Relaxed structures from a DFT study of a free-standing (11-20) film of 10 cation layers cut from wurtzite (P63mc) ZnO; with 1 × (O replaced by 2 F) on each face per 29 Å² cell

They can include metastable forms, forms that only their symmetry keeps from distorting, and reference structures, such as a clean host or a free molecule. Many lattices were held, and may come from another functional. Learned potentials proposed many of the starting structures, and made any amorphous part.

A film (4 F, 18 O and 20 Zn atoms), relaxed in r2SCAN+rVV10:
42
Lattice="5.2 0 0 0 5.5957 0 0 0 30.5" pbc="T T F"
F 3.785 0.381 6.988
Zn 3.045 4.395 7.911
Zn 4.914 1.644 7.97
O 4.642 3.486 8.006
F 1.706 1.749 8.139
Zn 0.076 4.48 9.536
O 2.018 4.67 9.5
O 4.542 0.744 9.692
Zn 2.592 0.956 9.696
Zn 5.189 1.793 11.215
O 1.963 1.896 11.248
Zn 2.638 3.743 11.158
O 4.601 3.664 11.216
Zn 2.607 0.926 12.842
O 4.576 0.89 12.85
Zn 0.008 4.624 12.817
O 1.987 4.657 12.78
Zn 0 1.849 14.441
O 1.973 1.87 14.435
Zn 2.601 3.734 14.415
O 4.578 3.714 14.449
Zn 2.6 0.933 16.045
O 4.573 0.911 16.049
O 1.978 4.664 16.036
Zn 0.001 4.642 16.07
Zn 0.007 1.857 17.64
O 1.976 1.896 17.634
O 4.589 3.722 17.708
Zn 2.609 3.758 17.67
O 4.559 0.891 19.236
Zn 2.586 0.996 19.273
Zn 0.038 4.64 19.329
O 2 4.72 19.269
Zn 5.187 1.837 20.782
O 1.938 2.047 20.794
O 4.618 3.719 20.988
Zn 2.677 3.907 20.95
F 4.302 1.066 22.352
Zn 2.312 1.146 22.518
O 2.039 4.901 22.476
Zn 0.452 3.974 22.579
F 1.195 2.408 23.512

A film (4 F, 18 O and 20 Zn atoms), relaxed in r2SCAN+rVV10:
42
Lattice="5.2 0 0 0 5.5957 0 0 0 30.9" pbc="T T F"
F 3.773 2.222 7.002
Zn 5.066 1.843 8.26
Zn 2.648 3.392 8.396
F 4.508 4.018 8.541
O 1.666 1.828 8.551
O 1.992 4.564 9.892
Zn 2.519 0.862 9.956
O 4.471 0.994 9.976
Zn 0.077 4.825 10.149
O 1.946 1.827 11.617
Zn 5.18 1.897 11.577
Zn 2.584 3.683 11.575
O 4.561 3.762 11.618
Zn 2.59 0.908 13.213
O 4.565 0.936 13.2
O 1.965 4.633 13.194
Zn 5.188 4.668 13.256
O 1.964 1.85 14.823
Zn 5.191 1.855 14.817
Zn 2.585 3.715 14.826
O 4.563 3.721 14.856
Zn 2.59 0.922 16.435
O 4.565 0.912 16.429
O 1.967 4.653 16.444
Zn 5.191 4.643 16.48
O 1.966 1.885 18.028
Zn 5.196 1.851 18.027
Zn 2.596 3.747 18.078
O 4.576 3.716 18.111
O 4.553 0.884 19.624
Zn 2.58 0.986 19.665
Zn 0.029 4.633 19.731
O 1.992 4.71 19.677
Zn 5.182 1.829 21.173
O 1.934 2.035 21.189
O 4.611 3.708 21.39
Zn 2.67 3.896 21.356
F 4.295 1.029 22.726
Zn 2.304 1.126 22.907
O 2.034 4.88 22.888
Zn 0.44 3.965 22.982
F 1.179 2.385 23.898

A film (4 F, 18 O and 20 Zn atoms), relaxed in r2SCAN+rVV10:
42
Lattice="5.2 0 0 0 5.5957 0 0 0 30.3" pbc="T T F"
F 3.792 0.402 6.975
Zn 3.051 4.422 7.893
Zn 4.913 1.662 7.971
O 4.642 3.503 7.994
F 1.705 1.757 8.14
Zn 0.077 4.489 9.525
O 2.019 4.678 9.484
O 4.541 0.755 9.691
Zn 2.589 0.962 9.697
Zn 2.636 3.753 11.142
Zn 5.186 1.802 11.217
O 1.96 1.908 11.245
O 4.599 3.675 11.203
Zn 2.605 0.943 12.841
Zn 0.005 4.638 12.801
O 1.985 4.674 12.759
O 4.575 0.906 12.859
O 1.969 1.887 14.432
Zn 2.596 3.75 14.393
O 4.572 3.732 14.434
Zn 5.194 1.866 14.459
Zn 2.6 0.951 16.04
O 1.968 4.684 16.008
Zn 5.191 4.67 16.048
O 4.575 0.941 16.081
O 1.974 1.893 17.636
Zn 2.591 3.752 17.619
Zn 0.003 1.868 17.709
O 4.568 3.739 17.678
O 1.964 4.715 19.224
O 4.593 0.947 19.333
Zn 2.625 0.973 19.253
Zn 5.191 4.68 19.279
O 1.956 1.964 20.777
Zn 2.612 3.767 20.783
O 4.564 3.709 20.939
Zn 0.022 1.83 21.046
F 1.902 5.054 22.219
Zn 5.163 4.773 22.395
O 4.427 0.874 22.538
Zn 2.631 1.405 22.583
F 1.466 2.667 23.325
